Relaxed point defects in MoZnN2 (R3m)

Each is one defect in a periodic cell, named by the atoms that it adds and removes. Nearby atoms may have rearranged, and its site needn't be the most stable one. Unless it was free, the lattice is the bulk crystal's, which may come from another functional.

Zn in place of one N atom (Mo20N39Zn21, charge -3), loosely relaxed in r2SCAN:
80
Lattice="7.2644 4.1941 -5.3701 -7.2644 4.1941 -5.3701 0 10.0659 0" pbc="T T T"
N -1.476 9.27 -9.5
N 1.475 9.272 -9.497
N 0 11.723 -9.481
N -1.484 14.199 -9.493
N 1.487 14.2 -9.497
Zn 0.004 16.778 -9.181
Zn -1.467 10.97 -8.061
Zn 1.461 10.971 -8.063
Zn -2.932 13.395 -8.072
Zn 2.926 13.398 -8.075
Zn 2.813 8.349 -8.044
Zn -2.829 8.356 -8.046
Zn -0.004 8.601 -8.006
Zn -0.003 13.524 -8.049
Zn -1.635 15.842 -8.02
Zn 1.613 15.849 -7.988
N -4.313 7.536 -6.691
N 4.317 7.539 -6.685
N -2.864 10.055 -6.691
N 2.872 10.061 -6.686
N -4.287 12.607 -6.728
N -1.415 12.597 -6.679
N 1.419 12.594 -6.676
N 4.291 12.614 -6.728
N 2.882 15.103 -6.65
N -1.465 7.569 -6.596
N 1.478 7.572 -6.578
N 0.004 10.066 -6.643
N -2.876 15.104 -6.648
N -0.001 15.076 -6.592
Mo -5.787 6.712 -5.415
Mo 5.797 6.713 -5.41
Mo -4.334 9.203 -5.409
Mo 4.345 9.205 -5.406
Mo -5.727 11.69 -5.441
Mo -2.868 11.747 -5.405
Mo 5.738 11.696 -5.437
Mo 0.003 11.752 -5.37
Mo 2.879 11.752 -5.405
Mo -4.337 14.26 -5.387
Mo 4.341 14.267 -5.387
Mo -1.435 4.197 -5.343
Mo 1.445 4.195 -5.345
Mo -2.891 6.714 -5.346
Mo 0.003 6.716 -5.349
Mo 2.901 6.713 -5.339
Mo -1.447 9.225 -5.342
Mo 1.462 9.231 -5.332
N -2.918 5.024 -4.069
N -0.005 5.034 -4.053
N 2.909 5.029 -4.068
N -4.366 7.545 -4.096
N 4.362 7.545 -4.093
N -2.916 10.073 -4.105
N -0.002 10.082 -4.059
N 2.919 10.081 -4.1
N -4.304 12.57 -4.129
N -1.45 12.581 -4.083
N 1.441 12.583 -4.087
N 4.293 12.577 -4.126
N -1.463 7.553 -4.041
N 1.454 7.553 -4.035
Zn -1.48 4.179 -2.661
Zn 1.462 4.183 -2.664
Zn -2.882 11.749 -2.699
Zn -0.008 11.716 -2.653
Zn 2.865 11.749 -2.7
Zn -2.91 6.666 -2.642
Zn -0.006 6.697 -2.637
Zn 2.903 6.667 -2.642
Zn -1.447 9.2 -2.634
Zn 1.436 9.199 -2.632
N -1.52 10.924 -1.36
N 1.522 10.921 -1.36
N 0.004 3.34 -1.334
N -1.455 5.805 -1.346
N 1.465 5.802 -1.345
N 0.001 8.377 -1.304
Mo 0.003 0.079 -0.079
Mo 0.008 5.003 -0.025

Zn in place of one N atom (Mo20N39Zn21, charge +2, atomic moments summing to 0.9 μB), loosely relaxed in r2SCAN:
80
Lattice="7.2644 4.1941 -5.3701 -7.2644 4.1941 -5.3701 0 10.0659 0" pbc="T T T"
N -1.458 9.188 -9.452
N 1.437 9.177 -9.463
N 0 11.708 -9.502
N -1.442 14.231 -9.483
N 1.458 14.195 -9.483
Zn 0.015 15.413 -8.611
Zn -3.075 8.571 -8.053
Zn 1.486 10.819 -8.052
Zn -0.013 8.375 -8.03
Zn 3.055 8.57 -8.05
Zn -1.509 10.822 -8.045
Zn 0.001 13.04 -8
Zn -2.894 13.459 -8.042
Zn 2.883 13.458 -8.043
Zn -2.032 6.223 -7.926
Zn 2.04 6.227 -7.932
N -4.331 7.515 -6.688
N 4.34 7.523 -6.679
N -2.897 10.047 -6.659
N 0.003 10.067 -6.669
N 2.906 10.059 -6.66
N -4.351 12.582 -6.693
N -1.458 12.575 -6.672
N 1.464 12.576 -6.671
N 4.359 12.583 -6.692
N 0.002 15.112 -6.654
N 2.913 15.078 -6.65
N -1.416 7.558 -6.629
N 1.42 7.567 -6.635
N -2.907 15.068 -6.647
Mo -5.805 6.685 -5.394
Mo -2.906 6.7 -5.354
Mo 0.007 6.705 -5.357
Mo 2.918 6.707 -5.35
Mo 5.81 6.689 -5.384
Mo -4.353 9.19 -5.382
Mo -1.447 9.227 -5.366
Mo 1.456 9.229 -5.367
Mo 4.364 9.206 -5.379
Mo -5.797 11.689 -5.39
Mo -2.9 11.727 -5.403
Mo 0.005 11.734 -5.375
Mo 2.909 11.731 -5.401
Mo 5.806 11.708 -5.391
Mo -4.363 14.242 -5.391
Mo -1.446 14.252 -5.388
Mo 1.454 14.256 -5.391
Mo 4.372 14.254 -5.389
N -4.339 12.567 -4.179
N 4.342 12.578 -4.172
N -2.901 5.021 -4.101
N -0.001 5.019 -4.098
N 2.893 5.027 -4.105
N -4.368 7.523 -4.095
N -1.457 7.549 -4.076
N 4.37 7.537 -4.084
N 1.451 7.553 -4.078
N -2.911 10.065 -4.098
N 0.002 10.07 -4.085
N 2.913 10.067 -4.098
N -1.451 12.575 -4.111
N 1.45 12.58 -4.111
Zn -1.424 4.209 -2.682
Zn 1.408 4.21 -2.688
Zn -0.009 6.716 -2.662
Zn -2.871 6.786 -2.67
Zn 2.855 6.792 -2.667
Zn -1.427 9.191 -2.663
Zn 1.425 9.196 -2.657
Zn -2.699 11.7 -2.704
Zn 0 11.729 -2.677
Zn 2.697 11.705 -2.704
N -0.004 3.321 -1.322
N 1.467 5.841 -1.328
N -1.46 5.851 -1.323
N 0 8.366 -1.272
N -1.454 10.883 -1.305
N 1.462 10.876 -1.309
Mo 0.01 5.001 -0.047
Mo -0.013 10.074 -0.026

Zn in place of one N atom (Mo20N39Zn21, charge -2, atomic moments summing to 0.9 μB), loosely relaxed in r2SCAN:
80
Lattice="7.2644 4.1941 -5.3701 -7.2644 4.1941 -5.3701 0 10.0659 0" pbc="T T T"
N -1.486 9.282 -9.487
N 1.484 9.285 -9.484
N 0 11.724 -9.479
N -1.491 14.188 -9.484
N 1.493 14.189 -9.486
Zn 0.001 16.775 -9.132
Zn -1.483 10.98 -8.062
Zn 1.472 10.98 -8.064
Zn -2.955 13.383 -8.07
Zn 2.945 13.382 -8.072
Zn -2.856 8.371 -8.04
Zn 2.84 8.365 -8.04
Zn -0.011 8.657 -8.018
Zn -0.007 13.503 -8.049
Zn -1.695 15.822 -8.028
Zn 1.675 15.817 -8.009
N -4.319 7.539 -6.692
N 4.325 7.537 -6.69
N -2.869 10.059 -6.689
N 2.878 10.063 -6.687
N -4.303 12.603 -6.709
N -1.422 12.593 -6.678
N 1.425 12.592 -6.678
N 4.306 12.609 -6.71
N -1.453 7.562 -6.628
N 1.463 7.561 -6.619
N 0.003 10.076 -6.638
N -2.892 15.094 -6.643
N 0.004 15.093 -6.632
N 2.899 15.094 -6.645
Mo -1.434 4.196 -5.359
Mo 1.446 4.195 -5.36
Mo 4.343 4.2 -5.378
Mo -5.787 6.715 -5.412
Mo -2.889 6.712 -5.36
Mo 0.004 6.715 -5.37
Mo 2.901 6.712 -5.355
Mo 5.798 6.714 -5.407
Mo -4.335 9.206 -5.409
Mo -1.447 9.227 -5.351
Mo 4.347 9.207 -5.407
Mo -5.731 11.691 -5.408
Mo -2.872 11.745 -5.402
Mo 0.005 11.749 -5.373
Mo 2.882 11.747 -5.405
Mo 5.736 11.693 -5.404
Mo -4.336 14.262 -5.378
Mo 1.459 9.227 -5.349
N -2.906 5.029 -4.077
N -0.004 5.037 -4.075
N 2.9 5.033 -4.074
N -4.354 7.546 -4.105
N 4.353 7.548 -4.101
N -1.458 7.551 -4.06
N 1.45 7.552 -4.057
N -2.909 10.071 -4.105
N 0 10.075 -4.065
N 2.911 10.072 -4.103
N -4.29 12.573 -4.116
N -1.443 12.582 -4.091
N 1.438 12.583 -4.093
N 4.28 12.578 -4.116
Zn -1.468 4.187 -2.668
Zn 1.449 4.19 -2.67
Zn -2.852 11.748 -2.697
Zn -0.009 11.715 -2.654
Zn 2.837 11.753 -2.7
Zn -2.9 6.668 -2.649
Zn -0.007 6.703 -2.641
Zn 2.891 6.669 -2.649
Zn -1.437 9.193 -2.631
Zn 1.427 9.195 -2.632
N 0.004 3.342 -1.331
N -1.449 5.816 -1.336
N 1.459 5.815 -1.335
N 0.001 8.377 -1.269
N -1.506 10.915 -1.341
N 1.511 10.914 -1.341
Mo 0.005 0.077 -0.039
Mo 0.008 5.003 -0.019

Zn in place of one Mo atom (Mo19N40Zn21, charge -2, atomic moments summing to 1.8 μB), loosely relaxed in r2SCAN:
80
Lattice="7.2644 4.1941 -5.3701 -7.2644 4.1941 -5.3701 0 10.0659 0" pbc="T T T"
N -0.002 11.719 -9.47
N -1.454 14.231 -9.46
N 1.463 14.238 -9.452
N -1.523 9.262 -9.42
N 1.497 9.266 -9.428
N -0.013 16.712 -9.434
Zn -0.012 8.391 -8.229
Zn 2.869 8.408 -8.052
Zn -2.882 8.404 -8.04
Zn -1.457 10.873 -8.035
Zn 1.441 10.877 -8.038
Zn -2.916 13.429 -8.028
Zn -0.001 13.416 -8.039
Zn 2.913 13.429 -8.029
Zn -1.437 15.958 -8.043
Zn 1.42 15.96 -8.049
N -4.32 7.574 -6.668
N -1.43 7.565 -6.668
N 1.447 7.567 -6.668
N 4.337 7.58 -6.667
N -2.898 10.075 -6.651
N 0.005 10.071 -6.655
N 2.909 10.08 -6.654
N -4.326 12.565 -6.671
N -1.437 12.578 -6.671
N 1.454 12.578 -6.67
N 4.359 12.582 -6.653
N -2.864 15.1 -6.676
N 0.004 15.098 -6.657
N 2.865 15.1 -6.668
Mo -1.44 4.201 -5.371
Mo 1.446 4.203 -5.37
Mo 4.323 4.218 -5.374
Mo -5.759 6.707 -5.371
Mo -2.879 6.717 -5.38
Mo 0.009 6.725 -5.375
Mo 2.89 6.721 -5.38
Mo 5.773 6.72 -5.373
Mo -7.252 9.2 -5.375
Mo -4.342 9.225 -5.369
Mo -1.438 9.231 -5.367
Mo 1.455 9.236 -5.366
Mo 4.352 9.228 -5.37
Mo -5.777 11.727 -5.374
Mo -2.89 11.743 -5.365
Mo 0.012 11.746 -5.363
Mo 2.911 11.745 -5.366
Mo 5.831 11.698 -5.372
Mo -4.328 14.24 -5.376
N -2.885 5.035 -4.087
N -0.003 5.047 -4.074
N 2.88 5.041 -4.093
N -4.333 7.558 -4.088
N -1.452 7.557 -4.092
N 1.452 7.563 -4.089
N 4.339 7.56 -4.094
N -2.899 10.057 -4.084
N 0.003 10.07 -4.084
N 2.904 10.066 -4.081
N -4.341 12.574 -4.078
N -1.438 12.593 -4.086
N 1.452 12.595 -4.087
N 4.362 12.588 -4.096
Zn -1.46 4.172 -2.662
Zn 1.442 4.172 -2.656
Zn -2.896 6.713 -2.667
Zn 0 6.715 -2.665
Zn 2.891 6.71 -2.667
Zn -2.908 11.745 -2.665
Zn 2.895 11.735 -2.664
Zn 1.414 9.246 -2.594
Zn -1.423 9.251 -2.603
Zn -0.01 11.691 -2.601
N -0.011 8.299 -1.353
N -1.541 10.953 -1.354
N 0.005 3.338 -1.286
N -1.463 5.836 -1.293
N 1.477 5.843 -1.298
N 1.523 10.95 -1.348
Zn 0.008 10.052 -0.07

Zn in place of one Mo atom (Mo19N40Zn21, charge -1, atomic moments summing to 0.9 μB), loosely relaxed in r2SCAN:
80
Lattice="7.2644 4.1941 -5.3701 -7.2644 4.1941 -5.3701 0 10.0659 0" pbc="T T T"
N -0.001 11.711 -9.467
N -1.454 14.231 -9.461
N 1.463 14.231 -9.459
N -1.519 9.261 -9.427
N 1.504 9.262 -9.44
N -0.007 16.708 -9.447
Zn -0.008 8.39 -8.216
Zn -2.88 8.403 -8.035
Zn 2.875 8.408 -8.046
Zn -1.455 10.876 -8.027
Zn 1.442 10.881 -8.033
Zn -2.923 13.426 -8.026
Zn -0.002 13.414 -8.036
Zn 2.915 13.429 -8.026
Zn -1.436 15.959 -8.039
Zn 1.423 15.959 -8.042
N -4.319 7.571 -6.668
N -1.427 7.566 -6.669
N 1.448 7.569 -6.669
N 4.34 7.578 -6.664
N -2.901 10.08 -6.652
N 0.006 10.07 -6.652
N 2.912 10.081 -6.656
N -4.35 12.578 -6.656
N -1.443 12.581 -6.668
N 1.454 12.581 -6.669
N -2.862 15.1 -6.67
N 0.005 15.1 -6.658
N 2.869 15.101 -6.667
N 4.366 12.587 -6.649
Mo -4.323 4.214 -5.375
Mo -1.438 4.199 -5.372
Mo 1.45 4.204 -5.371
Mo 4.324 4.223 -5.371
Mo -5.755 6.707 -5.371
Mo -2.874 6.72 -5.38
Mo 0.011 6.724 -5.376
Mo 2.889 6.72 -5.381
Mo 5.773 6.719 -5.368
Mo -7.256 9.193 -5.374
Mo -4.336 9.219 -5.369
Mo -1.441 9.234 -5.367
Mo 1.457 9.238 -5.366
Mo 4.356 9.227 -5.37
Mo -5.811 11.698 -5.374
Mo -2.899 11.749 -5.365
Mo 0.009 11.745 -5.364
Mo 2.914 11.748 -5.368
Mo 5.832 11.691 -5.373
N -2.881 5.037 -4.092
N -0.001 5.045 -4.076
N 2.881 5.041 -4.095
N -4.331 7.556 -4.09
N -1.45 7.558 -4.093
N 1.453 7.563 -4.09
N 4.338 7.56 -4.097
N -2.902 10.062 -4.085
N 0 10.071 -4.082
N 2.908 10.069 -4.083
N -4.363 12.585 -4.092
N -1.444 12.594 -4.087
N 1.452 12.594 -4.09
N 4.37 12.591 -4.097
Zn -1.457 4.169 -2.662
Zn 1.442 4.166 -2.66
Zn -2.895 6.716 -2.667
Zn -0.002 6.711 -2.671
Zn 2.888 6.712 -2.666
Zn -2.91 11.746 -2.67
Zn 2.893 11.736 -2.671
Zn -1.427 9.249 -2.608
Zn 1.412 9.245 -2.607
Zn -0.012 11.694 -2.608
N 0.006 3.328 -1.283
N -1.46 5.834 -1.293
N 1.481 5.834 -1.291
N -0.006 8.293 -1.345
N 1.527 10.944 -1.338
N -1.542 10.954 -1.346
Zn -0.001 10.056 -0.073

Mo in place of one N atom (Mo21N39Zn20, charge +1, atomic moments summing to 1.8 μB), loosely relaxed in r2SCAN:
80
Lattice="7.2644 4.1941 -5.3701 -7.2644 4.1941 -5.3701 0 10.0659 0" pbc="T T T"
Mo 0.007 18.403 -10.689
N 1.469 9.206 -9.454
N 0.002 11.738 -9.49
N -1.439 14.236 -9.519
N 1.438 14.234 -9.513
N -1.469 9.208 -9.448
Mo -0.004 15.664 -8.914
Zn -0.013 8.14 -8.084
Zn -3.048 8.618 -8.065
Zn 3.035 8.62 -8.066
Zn -2.88 13.478 -8.055
Zn 2.866 13.478 -8.052
Zn -1.432 10.813 -8.043
Zn 1.416 10.811 -8.047
Zn -0.005 13.165 -7.987
Zn -2.13 6.3 -7.907
Zn 2.12 6.302 -7.905
N -4.323 7.526 -6.689
N 4.333 7.522 -6.687
N -2.887 10.07 -6.666
N 0.002 10.084 -6.655
N 2.896 10.075 -6.667
N -4.296 12.646 -6.745
N -1.444 12.596 -6.686
N 1.445 12.598 -6.69
N 4.296 12.652 -6.744
N 0.002 15.135 -6.691
N -1.443 7.612 -6.592
N 1.452 7.614 -6.592
N -2.91 15.098 -6.648
N 2.917 15.104 -6.648
Mo -5.708 11.692 -5.486
Mo 5.714 11.694 -5.487
Mo -5.805 6.695 -5.39
Mo 0.005 6.729 -5.363
Mo 5.819 6.694 -5.384
Mo -4.34 9.214 -5.39
Mo 4.352 9.21 -5.392
Mo -1.445 9.255 -5.353
Mo 1.455 9.255 -5.355
Mo -2.875 11.756 -5.424
Mo 0.005 11.762 -5.379
Mo 2.881 11.76 -5.427
Mo -4.348 14.272 -5.398
Mo -1.433 14.28 -5.4
Mo 1.444 14.281 -5.403
Mo 4.359 14.274 -5.394
Mo -2.901 6.723 -5.344
Mo 2.917 6.728 -5.341
N -4.301 12.589 -4.212
N 4.292 12.592 -4.21
N -2.894 5.042 -4.104
N -0.001 5.04 -4.111
N 2.89 5.046 -4.102
N -4.373 7.548 -4.096
N -1.457 7.57 -4.06
N 1.451 7.57 -4.062
N 4.379 7.55 -4.088
N -2.914 10.097 -4.102
N 0 10.101 -4.075
N 2.91 10.097 -4.102
N -1.449 12.596 -4.109
N 1.443 12.6 -4.11
Zn -1.441 4.202 -2.701
Zn 1.428 4.207 -2.703
Zn -0.009 6.695 -2.68
Zn -2.905 6.813 -2.667
Zn 2.888 6.81 -2.668
Zn -1.421 9.198 -2.654
Zn 1.409 9.2 -2.655
Zn -2.679 11.687 -2.698
Zn -0.011 11.728 -2.664
Zn 2.664 11.693 -2.704
N -1.471 5.817 -1.368
N 1.478 5.817 -1.367
N 0.003 3.308 -1.332
N 0.002 8.359 -1.295
N -1.432 10.87 -1.278
N 1.439 10.869 -1.279
Mo 0.008 4.988 -0.078

Mo in place of one N atom (Mo21N39Zn20, charge +3), loosely relaxed in r2SCAN:
80
Lattice="7.2644 4.1941 -5.3701 -7.2644 4.1941 -5.3701 0 10.0659 0" pbc="T T T"
Mo 0.008 18.41 -10.688
N 0 11.755 -9.483
N -1.383 14.314 -9.456
N -1.47 9.215 -9.444
N 1.469 9.215 -9.448
N 1.375 14.302 -9.446
Mo 0.001 15.754 -8.78
Zn -0.009 8.378 -8.053
Zn -3.046 8.647 -8.072
Zn 3.032 8.643 -8.066
Zn 1.447 10.883 -8.052
Zn -1.464 10.881 -8.049
Zn -0.004 13.189 -7.985
Zn -2.905 13.461 -8.041
Zn 2.896 13.464 -8.044
Zn -2.299 6.275 -7.893
Zn 2.297 6.268 -7.897
N -4.338 7.53 -6.68
N 4.339 7.528 -6.678
N -1.442 7.55 -6.674
N 1.459 7.551 -6.677
N -2.907 10.064 -6.665
N 0 10.066 -6.688
N 2.916 10.066 -6.661
N -4.334 12.627 -6.736
N -1.456 12.581 -6.688
N 1.459 12.582 -6.692
N 4.333 12.63 -6.738
N 0 15.075 -6.728
N -2.929 15.065 -6.627
N 2.933 15.069 -6.625
Mo -5.737 11.718 -5.46
Mo 5.743 11.719 -5.467
Mo -5.809 6.708 -5.379
Mo 0.008 6.695 -5.422
Mo 5.82 6.708 -5.375
Mo -4.347 9.227 -5.377
Mo -1.447 9.231 -5.386
Mo 1.452 9.232 -5.389
Mo 4.362 9.223 -5.371
Mo -2.888 11.738 -5.427
Mo 0.006 11.739 -5.396
Mo 2.892 11.739 -5.427
Mo -4.365 14.267 -5.391
Mo -1.442 14.256 -5.4
Mo 1.45 14.258 -5.403
Mo 4.373 14.267 -5.389
Mo -2.908 6.71 -5.345
Mo 2.917 6.713 -5.347
N -4.328 12.581 -4.228
N 4.324 12.582 -4.224
N -2.889 5.03 -4.102
N -0.002 5.029 -4.134
N 2.883 5.034 -4.103
N -1.438 7.545 -4.11
N 1.432 7.548 -4.107
N -4.367 7.555 -4.091
N 4.369 7.56 -4.085
N -2.904 10.083 -4.104
N -0.003 10.072 -4.104
N 2.895 10.079 -4.105
N -1.442 12.579 -4.124
N 1.436 12.582 -4.122
Zn -1.44 4.207 -2.686
Zn 1.429 4.213 -2.691
Zn -0.007 6.679 -2.71
Zn -2.875 6.799 -2.67
Zn 2.854 6.804 -2.673
Zn -1.401 9.175 -2.675
Zn 1.398 9.179 -2.677
Zn -2.585 11.662 -2.711
Zn -0.004 11.739 -2.668
Zn 2.581 11.665 -2.712
N 0 3.336 -1.311
N -1.455 5.838 -1.336
N 1.463 5.84 -1.338
N 0.003 8.369 -1.291
N -1.419 10.875 -1.265
N 1.423 10.876 -1.264
Mo 0.008 5.022 -0.056

Mo in place of one N atom (Mo21N39Zn20, charge -1), loosely relaxed in r2SCAN:
80
Lattice="7.2644 4.1941 -5.3701 -7.2644 4.1941 -5.3701 0 10.0659 0" pbc="T T T"
Mo 0.006 18.373 -10.69
N 1.467 9.179 -9.451
N 0.003 11.708 -9.472
N -1.46 14.171 -9.535
N 1.467 14.173 -9.532
N -1.464 9.183 -9.444
Mo -0.002 15.625 -9.028
Zn -0.005 7.968 -8.096
Zn -3.013 8.565 -8.053
Zn 3.006 8.571 -8.06
Zn -2.857 13.466 -8.055
Zn -1.406 10.775 -8.038
Zn 1.392 10.769 -8.039
Zn -0.003 13.206 -7.968
Zn 2.847 13.473 -8.047
Zn -2.009 6.265 -7.932
Zn 1.998 6.275 -7.919
N -4.27 12.642 -6.755
N -4.313 7.506 -6.685
N 4.328 7.508 -6.681
N -2.874 10.053 -6.665
N 2.884 10.058 -6.671
N -1.429 12.584 -6.678
N 1.431 12.588 -6.679
N 4.268 12.651 -6.748
N -2.898 15.102 -6.657
N 0.005 15.131 -6.659
N 0.002 10.075 -6.628
N 2.9 15.11 -6.648
N -1.437 7.612 -6.54
N 1.453 7.619 -6.534
Mo -5.673 11.668 -5.481
Mo 5.68 11.674 -5.472
Mo -1.431 4.208 -5.388
Mo 1.44 4.214 -5.384
Mo -5.799 6.669 -5.385
Mo 5.818 6.67 -5.379
Mo -4.33 9.186 -5.385
Mo 4.347 9.188 -5.392
Mo -2.861 11.755 -5.419
Mo 0.005 11.752 -5.361
Mo 2.864 11.76 -5.421
Mo -4.335 14.261 -5.398
Mo 4.344 14.266 -5.389
Mo -2.894 6.712 -5.336
Mo 0.006 6.726 -5.319
Mo 2.91 6.717 -5.33
Mo -1.443 9.244 -5.326
Mo 1.457 9.253 -5.327
N -4.263 12.59 -4.197
N 4.241 12.598 -4.192
N -2.901 5.032 -4.093
N -0.006 5.027 -4.085
N 2.895 5.04 -4.082
N -4.373 7.524 -4.088
N 4.379 7.523 -4.081
N -2.919 10.091 -4.092
N 2.919 10.094 -4.096
N -1.448 12.588 -4.092
N 1.439 12.591 -4.093
N -1.468 7.564 -4.022
N 1.462 7.568 -4.026
N 0.001 10.096 -4.049
Zn -1.451 4.185 -2.693
Zn 1.439 4.181 -2.693
Zn -2.92 6.791 -2.652
Zn 2.906 6.779 -2.654
Zn -2.736 11.698 -2.691
Zn 2.724 11.696 -2.697
Zn -0.005 6.682 -2.648
Zn -1.431 9.191 -2.63
Zn 1.419 9.193 -2.632
Zn -0.008 11.709 -2.649
N -1.475 5.791 -1.367
N 1.485 5.783 -1.365
N 0.006 3.278 -1.333
N -0.002 8.333 -1.289
N -1.443 10.857 -1.284
N 1.448 10.856 -1.286
Mo 0.009 4.939 -0.07

Mo in place of one N atom (Mo21N39Zn20, charge -3), loosely relaxed in r2SCAN:
80
Lattice="7.2644 4.1941 -5.3701 -7.2644 4.1941 -5.3701 0 10.0659 0" pbc="T T T"
Mo -0.004 8.382 -10.726
N -1.509 9.292 -9.508
N 1.509 9.294 -9.518
N 0.003 11.698 -9.51
N -1.484 14.149 -9.524
N 1.488 14.145 -9.533
Mo -0.017 6.701 -8.367
Zn 0.024 9.046 -8.172
Zn -2.048 15.625 -8.196
Zn 2.009 15.618 -8.188
Zn -1.517 11.084 -8.076
Zn 1.511 11.11 -8.09
Zn -3.032 13.306 -8.09
Zn 3.028 13.308 -8.092
Zn -0.018 13.691 -8.059
Zn -2.745 8.315 -8.042
Zn 2.753 8.314 -8.042
N -4.309 7.52 -6.728
N 4.314 7.527 -6.714
N -2.854 10.067 -6.711
N 2.859 10.069 -6.721
N -4.332 12.591 -6.709
N -1.426 12.617 -6.691
N 1.416 12.623 -6.705
N 4.339 12.597 -6.716
N -1.443 7.565 -6.628
N 1.448 7.554 -6.63
N -0.002 10.1 -6.583
N -2.899 15.084 -6.584
N -0.001 15.125 -6.613
N 2.913 15.087 -6.599
Mo -1.438 4.211 -5.35
Mo 1.452 4.209 -5.358
Mo -5.787 6.701 -5.449
Mo -2.88 6.708 -5.358
Mo 0.004 6.726 -5.389
Mo 2.893 6.705 -5.357
Mo 5.796 6.704 -5.435
Mo -4.333 9.204 -5.449
Mo 4.34 9.209 -5.447
Mo -5.799 11.713 -5.37
Mo -2.874 11.748 -5.421
Mo 2.875 11.749 -5.442
Mo 5.803 11.726 -5.361
Mo 0.001 11.771 -5.377
Mo -4.335 14.253 -5.378
Mo 4.346 14.259 -5.378
Mo -1.441 9.229 -5.344
Mo 1.449 9.238 -5.347
N 4.247 12.58 -4.155
N -2.91 5.027 -4.06
N 2.903 5.032 -4.065
N -0.001 5.053 -4.074
N -4.355 7.553 -4.141
N -1.446 7.554 -4.056
N 1.441 7.558 -4.058
N 4.356 7.559 -4.127
N -2.933 10.079 -4.108
N 2.931 10.086 -4.119
N -4.276 12.578 -4.148
N -1.439 12.58 -4.098
N 1.436 12.582 -4.117
N 0.004 10.089 -4.045
Zn -1.47 4.196 -2.672
Zn 1.466 4.199 -2.681
Zn 2.89 6.623 -2.651
Zn -2.739 11.771 -2.702
Zn 2.716 11.778 -2.717
Zn -2.882 6.623 -2.649
Zn -0.003 6.69 -2.649
Zn -1.421 9.172 -2.629
Zn 1.413 9.169 -2.63
Zn -0.01 11.692 -2.649
N 0.004 3.325 -1.371
N -1.436 5.838 -1.341
N 1.449 5.832 -1.347
N -1.494 10.878 -1.335
N 1.499 10.87 -1.34
N 0 8.373 -1.23
Mo 0.008 4.982 -0.048

Mo in place of one N atom (Mo21N39Zn20, charge +2, atomic moments summing to 0.9 μB), loosely relaxed in r2SCAN:
80
Lattice="7.2644 4.1941 -5.3701 -7.2644 4.1941 -5.3701 0 10.0659 0" pbc="T T T"
Mo 0.006 18.402 -10.681
N 1.475 9.211 -9.453
N 0.001 11.738 -9.485
N -1.42 14.261 -9.476
N 1.42 14.256 -9.471
N -1.476 9.212 -9.447
Mo 0.003 15.718 -8.812
Zn -0.012 8.307 -8.063
Zn -3.061 8.629 -8.066
Zn 3.048 8.632 -8.069
Zn 1.448 10.843 -8.052
Zn -1.462 10.843 -8.048
Zn -0.004 13.16 -7.992
Zn -2.898 13.464 -8.048
Zn 2.884 13.47 -8.047
Zn -2.211 6.278 -7.921
Zn 2.212 6.285 -7.918
N -4.336 7.532 -6.685
N 4.342 7.528 -6.682
N -1.449 7.582 -6.651
N -2.899 10.068 -6.666
N 0.001 10.071 -6.68
N 2.907 10.071 -6.666
N -4.322 12.633 -6.737
N -1.45 12.582 -6.688
N 1.453 12.584 -6.692
N 4.32 12.638 -6.737
N 0.001 15.074 -6.724
N 1.46 7.583 -6.649
N -2.918 15.083 -6.644
N 2.925 15.088 -6.642
Mo -5.805 6.703 -5.385
Mo -2.905 6.717 -5.354
Mo 0.007 6.706 -5.41
Mo 2.917 6.72 -5.35
Mo 5.818 6.7 -5.379
Mo -4.345 9.222 -5.381
Mo -1.447 9.239 -5.374
Mo 1.454 9.239 -5.378
Mo 4.358 9.219 -5.38
Mo -5.722 11.712 -5.445
Mo -2.877 11.748 -5.427
Mo 0.006 11.744 -5.389
Mo 2.882 11.749 -5.429
Mo 5.726 11.711 -5.444
Mo -4.349 14.272 -5.398
Mo -1.438 14.262 -5.405
Mo 1.448 14.265 -5.406
Mo 4.361 14.273 -5.393
N -4.285 12.599 -4.218
N 4.276 12.6 -4.215
N -2.885 5.04 -4.107
N -0.002 5.035 -4.13
N 2.881 5.043 -4.104
N -4.364 7.55 -4.095
N -1.442 7.553 -4.095
N 1.436 7.555 -4.093
N 4.369 7.553 -4.087
N -2.903 10.091 -4.104
N -0.001 10.079 -4.091
N 2.897 10.087 -4.104
N -1.439 12.585 -4.117
N 1.434 12.588 -4.116
Zn -1.434 4.211 -2.692
Zn 1.42 4.214 -2.695
Zn -0.009 6.694 -2.694
Zn -2.877 6.811 -2.669
Zn 2.857 6.81 -2.67
Zn -1.409 9.191 -2.661
Zn 1.402 9.194 -2.663
Zn -2.632 11.683 -2.703
Zn -0.008 11.732 -2.665
Zn 2.624 11.686 -2.708
N 0.001 3.328 -1.318
N -1.459 5.837 -1.339
N 1.465 5.838 -1.338
N 0.001 8.358 -1.273
N -1.423 10.871 -1.271
N 1.43 10.872 -1.271
Mo 0.007 5.009 -0.054
